Relaxed structures: amorphous SiO2/HfO2 with an oxide layer of 75% Rb and 25% La

Each slab has the added oxide between SiO2 below and HfO2 above. Learned potentials melted, quenched and relaxed it. DFT then relaxed only its middle, for up to 12 steps.

A slab (Hf24La2O102Rb6Si24), relaxed in r2SCAN:
158
Lattice="10.5 0 0 0 10.5 0 0 0 29" pbc="T T F"
O 6.674 5.241 5.022
O 9.338 4.465 5.163
O 5.724 2.921 5.266
O 8.583 6.984 5.252
O 5.652 0.36 5.396
O 0.932 2.723 5.539
O 3.814 4.537 5.477
O 0.122 8.522 5.494
O 7.84 9.416 5.49
O 5.369 8.294 5.642
O 1.144 0.239 5.737
Si 5.435 4.437 5.721
Si 8.158 5.497 5.652
O 3.397 1.702 5.829
O 3.029 6.829 5.858
Si 9.041 8.372 5.908
Si 5.002 1.686 6.012
Si 0.051 3.935 6.117
Si 6.322 9.556 6.056
Si 1.845 1.586 6.239
O 1.177 5.092 6.339
Si 1.333 9.261 6.34
Si 2.759 5.348 6.44
O 2.973 9.179 6.383
Si 4.019 7.942 6.474
O 5.596 4.886 7.283
O 8.157 5.403 7.279
O 9.838 3.473 7.511
O 8.956 8.503 7.53
O 5.412 1.902 7.557
O 6.14 9.698 7.674
O 1.737 1.59 7.859
O 4.577 7.365 7.911
O 0.969 8.95 7.897
O 3.217 5.222 8.023
Si 8.679 4.283 8.329
Si 4.744 5.787 8.336
Si 9.995 9.21 8.542
O 9.903 0.354 8.592
O 7.448 3.324 8.788
Si 6.131 2.347 8.966
O 4.014 9.849 9.123
Si 0.792 1.206 9.177
Si 5.648 9.994 9.168
O 9.274 5.291 9.494
O 6.429 0.865 9.568
O 5.391 5.851 9.772
O 9.582 8.263 9.818
O 1.729 0.109 10.037
O 5.207 3.092 10.053
O 0.416 2.353 10.178
Si 2.86 9.468 10.232
Si 9.23 6.722 10.331
O 2.106 8.015 10.374
O 6.111 9.044 10.418
Rb 2.348 4.409 10.687
O 7.719 6.718 10.959
Si 6.203 6.109 11.155
O 10.467 6.557 11.366
O 3.787 9.503 11.617
Si 5.582 3.153 11.739
Si 1.159 7.702 11.739
Si 5.294 8.865 11.835
O 6.271 4.718 11.912
O 5.306 7.19 12.009
Rb 8.501 10.447 11.954
O 6.778 2.194 12.145
Rb 9.136 3.63 12.188
O 0.653 9.021 12.407
Rb 2.077 1.401 12.53
O 4.193 3.063 12.487
O 2.116 6.685 12.642
O 5.922 9.333 13.209
O 1.249 4.553 14.141
Si 1.852 6.054 14.114
O 10.312 1.943 14.377
Rb 5.618 1.51 14.599
La 5.224 7.475 14.714
O 0.734 7.025 14.835
O 3.24 6.077 14.924
Rb 0.934 9.86 14.991
Hf 0.584 3.187 15.475
O 9.225 5.457 15.516
O 8.909 8.252 15.539
O 6.014 5.407 15.593
O 3.659 8.789 15.612
Si 9.858 6.949 15.676
O 2.227 2.322 16.197
O 7.416 2.94 16.605
Hf 7.548 4.964 16.586
La 3.576 5.274 17.107
O 9.997 3.065 17.238
O 10.262 7.184 17.265
O 7.384 10.365 17.326
O 9.893 0.022 17.412
O 4.985 7.199 17.36
O 4.702 0.103 17.454
O 4.52 3.179 17.49
O 7.615 6.945 17.471
Hf 8.447 1.604 17.635
Hf 8.634 8.714 17.629
Hf 3.614 8.772 17.551
Hf 3.275 1.56 17.768
O 2.163 10.196 17.906
O 1.534 4.9 18.201
O 2.387 7.356 18.282
O 6.997 4.891 18.587
Hf 0.572 0.107 19.001
O 1.743 1.929 19.041
Hf 5.762 3.385 19.044
Hf 0.402 3.491 18.997
Hf 0.673 6.737 18.963
Hf 6.158 6.901 18.951
Hf 6.024 10.404 18.991
O 7.067 1.758 19.094
O 7.237 8.696 19.212
O 9.709 1.687 19.447
O 10.102 8.684 19.353
O 4.678 8.766 19.444
O 4.524 1.617 19.527
O 4.66 5.208 19.457
O 9.874 5.192 19.539
O 0.531 3.449 21.124
O 5.78 3.435 21.118
O 5.787 6.93 21.126
O 0.539 6.954 21.135
O 0.537 10.44 21.127
O 5.786 10.432 21.123
O 3.25 3.438 21.311
O 8.503 3.444 21.317
O 3.257 6.941 21.322
O 8.509 6.943 21.33
O 3.256 10.438 21.319
O 8.506 10.439 21.323
Hf 4.367 1.689 21.6
Hf 9.616 1.693 21.604
Hf 4.371 5.187 21.601
Hf 9.621 5.193 21.614
Hf 4.372 8.688 21.606
Hf 9.625 8.693 21.618
Hf 1.783 3.442 22.707
Hf 7.029 3.437 22.706
Hf 1.788 6.943 22.717
Hf 7.034 6.936 22.714
Hf 1.783 10.442 22.712
Hf 7.032 10.436 22.711
O 0.482 1.7 23.078
O 2.926 1.692 23.129
O 5.731 1.688 23.076
O 8.174 1.689 23.129
O 0.49 5.197 23.087
O 2.933 5.187 23.128
O 5.735 5.181 23.079
O 8.178 5.186 23.138
O 0.488 8.701 23.098
O 2.932 8.693 23.135
O 5.737 8.685 23.084
O 8.178 8.69 23.14

A slab (Hf24La2O102Rb6Si24), relaxed in r2SCAN:
158
Lattice="10.5 0 0 0 10.5 0 0 0 29" pbc="T T F"
O 4.896 7.964 5.047
O 9.456 5.36 5.051
O 6.75 5.894 5.073
O 4.37 0.25 5.348
O 0.571 7.324 5.348
O 1.628 4.806 5.434
O 2.514 9.02 5.449
O 4.18 5.397 5.505
Si 5.356 6.507 5.666
O 6.089 2.103 5.814
O 3.513 2.834 5.793
Si 0.357 5.767 5.787
Si 4.083 9.208 5.772
O 0.042 10.028 5.802
Si 8.049 5.33 5.878
Si 1.043 8.726 6.008
Si 3.06 4.377 6.106
Si 4.574 1.642 6.166
O 7.927 3.803 6.387
O 8.487 1.21 6.583
Si 7.349 2.369 6.795
Si 9.803 0.37 7.006
O 8.207 6.273 7.199
O 5.62 6.753 7.249
O 0.142 5.611 7.408
O 4.476 9.098 7.352
O 1.114 8.47 7.6
O 0.369 1.413 7.71
O 2.906 4.525 7.73
O 4.504 1.344 7.77
O 9.441 9.755 8.134
Si 4.758 7.742 8.186
O 6.78 2.412 8.331
Si 9.351 6.058 8.313
Rb 6.973 9.839 8.326
O 3.315 7.041 8.353
Si 0.017 8.71 8.758
Si 3.227 5.532 8.965
Si 5.355 1.878 9.061
O 9.603 7.435 9.107
Si 0.2 1.98 9.225
O 1.235 3.2 9.309
O 9.104 4.948 9.404
O 9.178 2.468 9.472
O 4.763 5.416 9.534
O 5.471 8.132 9.552
O 3.104 0.113 9.67
O 4.402 2.891 9.889
O 0.842 9.042 10.082
O 6.111 1.002 10.237
O 2.124 5.361 10.185
O 0.609 0.975 10.418
Si 8.633 3.712 10.457
O 7.099 4.542 10.549
Si 1.834 10.339 10.494
Si 1.336 3.986 10.701
Si 5.704 5.249 10.851
Si 5.717 8.184 11.157
O 7.15 8.888 11.328
O 10.321 4.021 11.377
Si 4.092 3.081 11.486
O 7.887 2.587 11.602
O 5.929 6.651 11.623
Si 6.588 1.58 11.73
O 2.46 3.225 11.711
O 4.718 4.517 11.934
O 4.509 8.864 11.94
O 2.12 10.131 12.103
Rb 0.131 7.255 12.165
O 5.093 2.085 12.289
O 7.027 0.46 12.787
Si 7.698 9.435 12.801
Si 3.245 9.252 12.914
O 9.26 9.458 12.921
Rb 10.221 1.51 13.086
O 2.51 7.95 13.51
O 6.955 8.63 14.01
O 3.752 10.089 14.22
Rb 5.298 6.13 14.443
Rb 1.667 4.152 15.29
La 5.694 9.774 15.572
La 2.068 8.866 15.679
Rb 9.256 9.72 15.657
O 7.073 1.067 15.862
O 0.48 1.573 15.889
O 0.467 7.204 15.92
O 3.913 7.829 16.249
O 2.326 0.27 17.724
O 2.32 2.89 17.738
O 5.238 5.379 17.675
O 2.174 5.582 17.714
O 5.265 0.223 17.784
Hf 7.14 1.395 17.754
Hf 0.649 1.581 17.759
O 5.502 2.729 17.762
O 9.06 5.7 17.807
Hf 0.415 6.735 17.8
O 7.525 9.591 17.813
O 9.188 1.025 18.032
O 5.865 7.807 18
Hf 3.946 6.92 18.078
O 1.848 8.127 18.164
Hf 3.875 1.731 18.306
Hf 7.707 7.253 18.483
O 9.612 8.202 18.473
O 7.59 3.238 18.913
O 0.22 3.246 19.005
Hf 5.652 4.257 19.198
Hf 2.155 4.338 19.31
Hf 8.963 9.927 19.348
Hf 9.122 4.393 19.373
Hf 5.788 9.448 19.355
Hf 2.298 9.609 19.416
O 3.985 8.443 19.498
O 0.455 0.148 19.709
O 3.898 3.187 19.7
O 7.218 0.549 19.845
O 0.425 5.697 19.799
O 3.788 5.701 19.827
O 7.324 5.696 19.794
O 3.827 0.463 19.891
O 7.466 8.407 20.042
O 2.109 4.53 21.481
O 5.615 4.531 21.483
O 9.109 4.527 21.484
O 2.108 9.78 21.48
O 5.619 9.78 21.482
O 9.109 9.778 21.485
O 2.108 1.803 21.673
O 5.611 1.805 21.675
O 9.108 1.803 21.681
O 2.11 7.054 21.673
O 5.613 7.055 21.676
O 9.111 7.053 21.678
Hf 0.358 0.688 21.967
Hf 3.86 0.691 21.964
Hf 7.359 0.687 21.97
Hf 0.359 5.939 21.966
Hf 3.861 5.941 21.964
Hf 7.362 5.938 21.968
Hf 2.11 3.274 23.062
Hf 5.611 3.274 23.065
Hf 9.109 3.274 23.068
Hf 2.112 8.524 23.063
Hf 5.614 8.524 23.065
Hf 9.112 8.523 23.067
O 0.358 4.566 23.439
O 3.859 4.567 23.434
O 7.359 4.564 23.442
O 0.36 9.816 23.44
O 3.861 9.817 23.433
O 7.361 9.814 23.443
O 0.36 2.126 23.492
O 3.858 2.127 23.488
O 7.357 2.124 23.495
O 0.363 7.376 23.491
O 3.861 7.377 23.49
O 7.362 7.373 23.494

A slab (Hf24La2O102Rb6Si24), relaxed in r2SCAN:
158
Lattice="10.5 0 0 0 10.5 0 0 0 29" pbc="T T F"
O 3.771 7.743 5.029
O 9.585 5.311 5.133
O 9.933 0.17 5.307
O 9.465 2.635 5.255
O 1.26 6.575 5.306
O 5.697 9.625 5.31
O 1.648 9.165 5.407
O 7.476 1.032 5.67
Si 2.315 7.725 5.725
O 9.752 8.157 5.686
O 6.062 6.858 5.8
Si 5.131 8.196 5.816
Si 10.224 6.617 5.871
Si 9.016 1.282 6.023
O 4.958 1.707 6.006
Si 0.182 9.459 6.023
Si 6.038 0.501 6.133
Si 9.757 3.975 6.061
O 5.662 4.224 6.375
O 0.708 3.971 6.778
Si 4.71 3.021 6.944
O 3.136 3.356 6.972
Si 5.891 5.716 6.974
O 8.655 4.036 7.249
O 2.402 7.455 7.335
O 9.818 6.382 7.442
O 4.741 8.423 7.387
O 9.345 1.273 7.644
O 0.458 9.829 7.599
O 6.136 0.165 7.692
Si 1.774 3.389 7.843
O 4.539 5.926 7.866
O 7.151 5.95 7.963
Si 8.667 5.42 8.083
Si 3.788 7.325 8.142
O 1.317 1.88 8.274
Si 0.189 0.711 8.433
O 5.104 2.772 8.489
O 1.644 4.411 9.111
Si 5.887 10.294 9.258
Rb 0.628 7.82 9.525
O 8.976 5.022 9.574
O 4.276 10.038 9.604
O 3.628 7.432 9.72
O 6.82 9.07 9.728
O 0.229 0.343 9.99
Si 5.511 2.599 10.058
O 6.181 1.122 10.152
Si 1.504 4.676 10.743
O 5.534 5.801 10.733
O 8.672 7.348 10.687
O 6.63 3.526 10.752
O 4.168 2.87 10.904
Si 9.079 5.811 10.98
Si 4.083 6.465 10.989
Si 3.52 10.049 11.04
O 2.834 5.479 11.132
Si 7.759 8.715 11.081
O 2.624 0.988 11.165
O 0.192 5.548 11.226
O 2.058 9.285 11.156
Si 1.085 0.142 11.381
O 1.564 3.24 11.439
O 8.716 9.842 11.523
Si 6.405 4.819 11.765
Si 2.955 2.505 11.935
O 8.011 5.216 12.015
O 6.674 8.248 12.219
O 4.553 9.879 12.246
O 4.175 7.381 12.281
Rb 8.531 1.775 12.51
O 0.533 0.564 12.752
Si 5.214 8.49 12.903
O 5.695 4.679 13.149
O 3.144 2.413 13.453
O 2.168 6.313 14.084
O 5.213 8.308 14.456
O 0.316 3.789 14.651
La 4.457 5.897 14.91
La 1.134 1.655 14.989
Rb 8.212 8.303 15.207
Hf 1.067 5.412 15.354
Rb 8.174 3.895 15.711
Rb 2.341 8.719 15.679
O 9.683 0.675 16.024
O 2.736 0.768 16.06
O 9.969 6.336 16.118
O 6.246 5.801 16.249
O 2.709 5.305 16.52
Rb 6.132 0.491 16.709
O 4.078 9.585 17.699
O 0.997 2.283 17.794
Hf 9.879 1.002 17.945
O 4.344 2.077 17.9
O 8.134 2.133 17.889
O 7.978 7.625 17.915
O 1.119 7.52 17.998
O 1.034 10.2 18.026
Hf 2.886 0.666 18.057
Hf 9.762 6.442 18.149
O 4.474 6.919 18.145
Hf 6.433 6.15 18.19
Hf 2.601 6.087 18.443
O 8.341 5.038 18.522
O 0.656 5.039 18.63
O 5.99 4.379 18.989
O 6.226 9.761 19.341
O 9.423 9.998 19.304
Hf 4.488 8.682 19.428
Hf 4.551 3.081 19.523
Hf 7.836 3.238 19.455
Hf 1.161 3.304 19.518
O 2.993 4.458 19.472
Hf 1.035 8.87 19.547
Hf 7.865 8.78 19.631
O 2.807 9.85 19.828
O 9.791 2.403 19.926
O 2.697 1.991 19.984
O 2.676 7.349 20.046
O 6.312 7.258 20.013
O 9.781 7.434 19.98
O 6.278 2.098 20.087
O 0.996 3.282 21.668
O 4.502 3.281 21.662
O 8 3.283 21.665
O 1.001 8.533 21.678
O 4.503 8.534 21.678
O 8.005 8.536 21.679
O 1 0.755 21.865
O 4.501 0.754 21.865
O 8.001 0.755 21.872
O 1.002 6.007 21.866
O 4.502 6.008 21.861
O 8.002 6.01 21.867
Hf 2.751 1.872 22.148
Hf 6.251 1.87 22.15
Hf 9.75 1.873 22.154
Hf 2.752 7.124 22.159
Hf 6.252 7.125 22.158
Hf 9.752 7.126 22.16
Hf 4.501 4.535 23.247
Hf 1.001 4.536 23.252
Hf 7.999 4.534 23.25
Hf 1.001 9.789 23.261
Hf 4.5 9.789 23.262
Hf 8.001 9.787 23.265
O 2.752 3.243 23.617
O 6.25 3.241 23.619
O 9.747 3.243 23.625
O 2.751 8.495 23.632
O 6.253 8.493 23.634
O 9.754 8.495 23.635
O 2.751 0.439 23.683
O 6.248 0.436 23.686
O 9.752 0.438 23.686
O 2.753 5.683 23.68
O 6.249 5.682 23.679
O 9.751 5.683 23.68

A slab (Hf24La2O102Rb6Si24), relaxed in r2SCAN:
158
Lattice="10.5 0 0 0 10.5 0 0 0 30" pbc="T T F"
O 0.125 0.099 5.438
O 0.422 7.996 5.495
O 2.744 9.601 5.645
O 8.546 9.056 5.741
O 8.246 1.367 5.862
Si 1.164 9.407 5.903
O 7.656 3.997 6.046
O 8.871 6.288 6.005
Si 9.131 0.048 6.144
Si 9.46 7.758 6.225
O 4.395 0.877 6.594
O 6.388 6.367 6.582
O 4.925 8.612 6.659
Si 7.702 5.45 6.781
Si 3.871 9.848 6.829
Si 7.792 2.586 6.852
O 3.899 6.18 7.302
Si 5.206 7.167 7.342
O 3.931 3.467 7.406
O 6.352 2.299 7.505
O 1.158 9.436 7.515
Si 4.771 2.083 7.638
O 9.299 10.493 7.774
O 9.624 7.905 7.861
O 8.867 2.793 8.063
Si 3.706 4.853 8.238
Si 10.282 9.322 8.321
O 7.91 5.144 8.386
O 3.472 9.816 8.417
O 2.251 5.004 8.936
O 5.641 7.363 8.907
O 4.45 1.598 9.151
Si 8.786 3.986 9.174
O 10.202 4.693 9.434
O 4.884 4.993 9.461
Si 3.755 0.212 9.706
O 10.439 9.186 9.888
Si 1.105 5.114 10.104
Si 5.389 6.444 10.184
O 2.321 0.457 10.402
O 8.173 3.335 10.507
O 0.999 6.692 10.612
O 4.695 10.029 10.832
O 6.766 6.79 11.034
Si 0.224 8.078 11.041
O 4.1 6.82 11.089
O 1.386 3.992 11.256
O 9.318 7.541 11.638
Si 1.74 0.095 11.892
Rb 4.237 3.154 11.941
O 1.065 9.096 12.028
Si 8.249 2.979 12.105
Si 7.75 7.595 12.099
O 0.823 1.377 12.212
O 7.892 1.419 12.392
O 7.463 9.176 12.369
Si 0.846 3.019 12.549
Si 4.558 9.914 12.466
O 9.726 3.366 12.663
O 7.141 4 12.725
Si 4.099 6.924 12.739
O 3.075 0.008 12.851
O 4.769 8.416 13.01
O 5.646 0.393 13.141
O 5.19 5.721 13.097
Si 7.292 0.107 13.239
O 7.662 6.605 13.408
O 2.791 6.733 13.547
Si 6.67 5.292 13.641
O 1.764 3.332 13.764
Rb 0.244 6.115 13.979
O 7.759 0.002 14.736
O 6.591 4.831 15.135
Rb 3.687 4.786 15.434
O 10.159 8.288 15.627
Rb 2.329 8.565 15.745
O 0.158 4.933 16.465
La 8.637 9.046 16.65
Rb 5.588 1.868 16.723
Rb 10.481 2.076 16.704
La 8.326 5.143 16.742
O 2.247 6.449 17.403
O 7.765 3.204 17.539
O 2.244 3.683 17.485
Si 1.372 5.078 17.493
O 7.67 7.152 17.487
O 0.986 5.123 19.101
O 1.156 1.547 19.227
O 6.398 5.168 19.222
O 1.159 8.748 19.201
O 6.393 1.529 19.286
O 3.655 1.595 19.263
O 8.869 5.178 19.256
O 3.635 8.701 19.262
O 6.417 8.79 19.32
O 8.927 8.846 19.26
O 8.913 1.531 19.375
Hf 7.592 3.349 19.536
O 3.542 5.137 19.457
Hf 2.397 6.983 19.512
Hf 7.528 6.951 19.54
Hf 2.405 3.303 19.562
Hf 2.32 10.389 19.736
Hf 7.56 10.425 19.878
Hf 4.997 1.657 20.835
Hf 10.281 1.659 20.831
Hf 5.019 5.151 20.798
Hf 10.194 5.157 20.792
Hf 10.266 8.644 20.786
Hf 4.987 8.657 20.823
O 0.896 3.428 20.95
O 0.891 6.877 20.91
O 6.112 3.383 20.995
O 6.102 6.924 21.017
O 0.898 10.388 21.148
O 8.882 3.409 21.236
O 8.863 6.947 21.204
O 3.599 6.984 21.24
O 3.616 3.317 21.266
O 3.603 10.399 21.286
O 6.121 10.416 21.263
O 8.899 10.378 21.363
O 4.764 1.653 22.945
O 4.764 5.16 22.95
O 4.763 8.653 22.947
O 10.016 1.654 22.956
O 10.015 5.157 22.957
O 10.016 8.651 22.956
O 2.237 1.653 23.142
O 7.488 1.654 23.146
O 2.234 5.157 23.137
O 7.489 5.155 23.147
O 2.234 8.65 23.143
O 7.488 8.655 23.149
Hf 3.353 3.406 23.424
Hf 8.606 3.404 23.437
Hf 3.354 6.904 23.429
Hf 8.606 6.906 23.44
Hf 3.352 10.402 23.426
Hf 8.604 10.405 23.439
Hf 0.771 1.652 24.537
Hf 6.014 1.653 24.531
Hf 0.772 5.153 24.538
Hf 6.018 5.154 24.534
Hf 0.769 8.651 24.541
Hf 6.013 8.654 24.535
O 4.721 3.405 24.898
O 9.976 3.404 24.911
O 4.72 6.913 24.908
O 9.973 6.91 24.917
O 4.721 10.405 24.899
O 9.977 10.406 24.91
O 1.919 3.406 24.954
O 7.162 3.404 24.958
O 1.918 6.899 24.961
O 7.162 6.902 24.962
O 1.919 10.401 24.959
O 7.163 10.405 24.962

A slab (Hf24La2O102Rb6Si24), relaxed in r2SCAN:
158
Lattice="10.5 0 0 0 10.5 0 0 0 29" pbc="T T F"
O 7.008 1.477 5.067
O 7.602 4.289 5.1
O 7.91 9.407 5.152
O 3.692 1.853 5.267
O 8.846 6.849 5.325
O 3.615 4.779 5.368
O 2.352 7.379 5.443
O 5.194 10.15 5.471
O 0.074 8.82 5.676
Si 6.789 10.482 5.711
Si 7.038 2.917 5.837
O 2.514 9.981 5.769
Si 9.007 8.393 5.878
Si 3.836 0.393 6.021
Si 3.943 3.288 6.022
Si 7.943 5.652 5.973
Si 2.973 6.073 6.19
Si 1.629 8.667 6.164
O 6.534 6.389 6.285
O 5.534 3.272 6.378
O 1.665 5.462 6.941
O 8.116 2.613 7.003
O 4.109 6.675 7.196
O 2.869 3.189 7.252
O 8.678 5.124 7.336
O 6.96 10.434 7.332
O 8.649 8.45 7.477
O 3.984 0.674 7.627
O 0.127 3.354 7.555
Si 5.672 6.67 7.616
Si 1.584 4.051 7.719
O 1.655 8.47 7.79
Si 9.042 3.619 7.851
O 6.181 8.06 8.312
Si 7.398 9.168 8.252
O 5.913 5.393 8.584
Si 3.559 0.566 9.159
O 1.785 4.234 9.291
O 8.79 3.506 9.416
Si 1.629 8.806 9.397
O 2.131 10.372 9.432
O 7.854 9.871 9.63
O 3.529 2.078 9.695
O 0.183 8.663 10.102
O 4.699 10.294 10.059
Si 5.526 5.303 10.178
O 2.649 7.976 10.324
O 4.087 5.953 10.424
O 5.376 3.738 10.628
Si 9.181 3.166 10.929
Si 1.597 4.23 10.862
Si 4.121 2.804 10.998
O 6.684 6.001 11.035
Si 8.155 0.077 11.055
O 8.835 1.578 11.136
O 0.281 3.347 11.274
O 1.57 5.766 11.314
Si 2.961 6.728 11.349
O 9.134 6.901 11.258
Si 5.115 0.12 11.576
Si 10.04 8.246 11.579
O 2.843 3.54 11.673
O 6.725 0.22 11.798
O 8.474 4.269 11.864
O 9.065 9.575 11.907
O 4.631 1.643 12.005
Si 8.024 5.906 11.952
O 3.368 6.889 12.846
O 0.463 8.144 12.848
O 4.679 9.749 12.828
Rb 0.469 1.016 13.494
O 7.882 6.207 13.482
Rb 0.247 5.461 13.784
Hf 5.765 0.219 14.311
O 7.388 1.316 14.532
Rb 2.593 8.796 14.455
Rb 7.225 4.159 14.921
Rb 8.505 8.134 15.145
Rb 3.645 5.403 15.194
O 4.143 0.73 15.36
O 6.191 9.386 15.519
O 9.774 2.806 15.637
O 2.219 2.479 16.02
O 4.923 3.14 16.061
O 9.868 10.358 16.079
Hf 8.591 1.355 16.164
Si 3.737 2.048 16.228
O 1.187 5.038 16.445
Hf 0.598 3.33 17.152
O 6.94 1.608 17.515
La 5.511 9.915 17.742
O 4.084 1.616 17.827
O 6.819 4.846 17.853
La 0.237 6.593 17.933
O 4.155 7.903 17.911
O 6.784 7.979 17.921
O 9.296 8.403 17.922
O 9.483 1.477 18.046
O 9.605 4.515 18.01
O 4.265 4.87 18.06
Hf 10.482 10.095 18.08
Hf 5.606 3.207 18.158
O 1.473 8.699 18.254
O 1.526 0.817 18.356
Hf 5.639 6.461 18.496
O 1.802 3.328 18.944
Hf 2.884 1.456 19.517
Hf 8.291 4.711 19.537
O 1.845 6.399 19.519
Hf 2.951 8.168 19.468
Hf 8.079 8.264 19.525
O 7.048 10.109 19.508
Hf 8.145 1.404 19.569
Hf 2.983 4.785 19.594
O 6.916 3.043 19.694
O 3.828 10.088 19.826
O 6.98 6.461 19.939
O 4.258 3.045 19.98
O 9.461 6.527 19.968
O 9.587 10.076 19.966
O 9.395 3.03 20.147
O 4.3 6.554 20.079
O 3.054 1.304 21.674
O 8.304 1.287 21.674
O 3.055 4.798 21.667
O 8.304 4.788 21.668
O 3.054 8.307 21.671
O 8.304 8.291 21.672
O 0.333 1.298 21.869
O 5.583 1.296 21.867
O 0.333 4.795 21.869
O 5.583 4.795 21.863
O 0.331 8.3 21.871
O 5.583 8.299 21.865
Hf 4.471 6.547 22.149
Hf 4.468 3.046 22.152
Hf 9.719 3.045 22.155
Hf 9.721 6.544 22.154
Hf 4.467 10.048 22.156
Hf 9.717 10.047 22.158
Hf 1.804 1.3 23.261
Hf 7.053 1.29 23.258
Hf 1.809 4.798 23.256
Hf 7.056 4.79 23.253
Hf 1.806 8.301 23.258
Hf 7.054 8.291 23.256
O 8.348 3.039 23.626
O 3.102 3.053 23.629
O 8.353 6.535 23.627
O 3.104 6.55 23.622
O 8.348 10.036 23.632
O 3.099 10.052 23.631
O 0.658 3.05 23.686
O 5.907 3.044 23.68
O 0.664 6.55 23.68
O 5.911 6.544 23.677
O 5.906 10.043 23.684
O 0.657 10.052 23.687

A slab (Hf24La2O102Rb6Si24), relaxed in r2SCAN:
158
Lattice="10.5 0 0 0 10.5 0 0 0 30" pbc="T T F"
O 9.705 2.914 5.536
O 0.666 5.363 5.454
O 2.442 7.147 5.824
O 4.953 0.424 5.894
O 10.183 0.298 5.963
O 7.594 1.298 5.974
O 0.193 8.203 6.06
O 2.316 9.972 6.061
Si 9.18 1.547 6.312
Si 10.303 4.247 6.269
O 4.221 5.457 6.302
Si 0.956 6.766 6.277
O 5.508 2.968 6.43
O 4.506 8.368 6.522
Si 0.749 9.684 6.526
Si 6.073 1.426 6.577
O 6.653 5.391 6.567
Si 3.874 9.891 6.597
O 9.153 5.271 6.728
Si 3.725 6.947 6.76
Si 5.353 4.503 6.947
O 0.578 3.699 7.591
Si 7.882 5.614 7.573
O 9.308 1.839 7.911
O 0.909 6.389 7.876
O 6.154 0.969 8.142
O 7.91 7.113 8.223
O 0.769 9.697 8.159
O 3.804 10.355 8.161
O 3.369 6.848 8.356
O 5.13 4.514 8.568
Si 10.492 2.656 8.686
O 7.689 4.542 8.794
Si 4.909 0.551 9.111
O 1.204 1.643 9.064
Si 2.011 6.292 9.062
Si 0.966 0.086 9.483
Si 6.325 4.761 9.643
O 4.378 1.934 9.754
O 2.235 4.818 9.758
Si 7.747 7.217 9.93
O 9.884 3.325 10.006
O 6.405 6.268 10.206
O 1.562 7.267 10.262
O 5.257 10.077 10.335
O 10.137 0.025 10.402
O 2.189 10.069 10.405
O 9.068 6.419 10.468
O 6.154 3.693 10.826
O 7.597 8.502 10.868
Si 4.955 2.642 11.081
Si 2.438 4.386 11.34
Si 10.056 3.356 11.625
O 3.711 3.463 11.687
O 1.149 3.582 11.875
Si 1.673 7.029 11.864
Si 5.221 10.423 11.927
Si 9.971 0.345 11.998
Si 2.27 9.883 12.008
O 5.591 1.522 12.068
O 2.666 5.783 12.128
Si 9.267 6.192 12.074
O 9.621 1.919 12.229
O 9.198 4.569 12.262
O 0.233 6.733 12.482
O 2.292 8.353 12.515
O 3.688 10.448 12.506
O 8.859 9.895 12.594
O 0.972 0.105 12.665
Si 7.697 8.701 12.662
O 6.179 9.438 12.703
O 8.167 7.077 12.839
Rb 5.8 4.981 13.779
Rb 2.468 2.017 14.491
O 7.717 8.655 14.515
Rb 6.795 1.152 14.891
O 3.125 4.654 15.154
Rb 3.422 7.809 15.157
O 10.304 5.078 15.465
O 7.597 3.732 15.553
Rb 10.394 8.165 15.569
O 5.661 6.493 15.881
O 4.429 1.931 16.239
Hf 6.708 8.046 16.249
O 5.325 9.536 16.16
Hf 1.629 4.811 16.352
Hf 8.768 4.792 16.611
O 1.246 2.73 16.697
O 1.876 6.723 16.919
O 8.411 6.792 16.915
Rb 9.252 1.285 17.083
La 4.886 4.309 17.075
Hf 4.702 0.454 17.481
O 6.545 1.075 17.914
O 9.77 3.921 18.132
O 2.691 4.433 18.104
O 6.993 8.499 18.259
O 3.41 9.348 18.303
O 9.852 9.218 18.363
O 6.685 3.849 18.471
Hf 1.701 2.628 18.633
O 3.181 1.353 18.811
Hf 8.951 7.467 18.79
O 4.944 5.926 19.011
La 2.695 6.921 19.068
O 0.434 1.162 19.219
O 0.104 6.384 19.241
Hf 6.686 2.054 19.732
O 8.115 5.861 19.749
Hf 6.574 9.431 19.948
O 5.246 0.496 19.968
O 8.045 0.475 20.035
Hf 9.85 4.633 19.99
Hf 6.297 5.043 20.087
Hf 3.243 10.193 20.089
Hf 10.03 10.218 20.086
O 1.088 3.618 20.346
O 5.184 3.319 20.448
O 1.405 9.155 20.429
O 8.195 3.35 20.49
O 8.38 8.512 20.477
O 4.689 8.615 20.467
O 10.04 6.977 22.047
O 3.034 1.724 22.06
O 6.533 1.728 22.06
O 10.032 1.726 22.065
O 3.034 6.975 22.058
O 6.534 6.977 22.051
O 6.537 4.255 22.248
O 10.04 4.252 22.249
O 10.038 9.506 22.244
O 3.037 4.251 22.25
O 3.039 9.502 22.256
O 6.536 9.505 22.251
Hf 1.288 3.136 22.544
Hf 4.787 3.138 22.539
Hf 8.286 3.14 22.544
Hf 1.286 8.389 22.536
Hf 4.788 8.389 22.541
Hf 8.287 8.392 22.53
Hf 3.038 0.474 23.645
Hf 6.537 0.476 23.644
Hf 10.036 0.471 23.645
Hf 3.038 5.722 23.64
Hf 6.538 5.727 23.636
Hf 10.04 5.728 23.633
O 1.287 1.768 24.02
O 4.785 1.769 24.014
O 8.28 1.772 24.021
O 1.282 7.02 24.011
O 4.79 7.017 24.013
O 8.288 7.023 24
O 1.29 4.578 24.065
O 4.788 4.576 24.064
O 8.289 4.583 24.063
O 1.283 9.826 24.064
O 4.79 9.826 24.072
O 8.289 9.828 24.061
